Relaxed crystal structures

Mn4N (Pm-3m), relaxed in PBE:
{"group": "Pm-3m", "cell": {"a": 3.756}, "sites": [["Mn", "1a", 0, 0, 0], ["Mn", "3c", 0, 0.5, 0.5], ["N", "1b", 0.5, 0.5, 0.5]]}

MnPd3Be (Pm-3m), relaxed in r2SCAN:
{"group": "Pm-3m", "cell": {"a": 4.186}, "sites": [["Mn", "1a", 0, 0, 0], ["Pd", "3c", 0, 0.5, 0.5], ["Be", "1b", 0.5, 0.5, 0.5]]}

Fe3CuN (Pm-3m), relaxed in PBE:
{"group": "Pm-3m", "cell": {"a": 3.785}, "sites": [["Cu", "1a", 0, 0, 0], ["Fe", "3c", 0, 0.5, 0.5], ["N", "1b", 0.5, 0.5, 0.5]]}

Zr3MnN (Pm-3m), relaxed in r2SCAN:
{"group": "Pm-3m", "cell": {"a": 4.469}, "sites": [["Mn", "1a", 0, 0, 0], ["Zr", "3c", 0, 0.5, 0.5], ["N", "1b", 0.5, 0.5, 0.5]]}

Y3MnN (Pm-3m), relaxed in r2SCAN:
{"group": "Pm-3m", "cell": {"a": 4.826}, "sites": [["Mn", "1a", 0, 0, 0], ["Y", "3c", 0, 0.5, 0.5], ["N", "1b", 0.5, 0.5, 0.5]]}

Mg3MnN (Pm-3m), relaxed in r2SCAN:
{"group": "Pm-3m", "cell": {"a": 4.3}, "sites": [["Mn", "1a", 0, 0, 0], ["Mg", "3c", 0, 0.5, 0.5], ["N", "1b", 0.5, 0.5, 0.5]]}
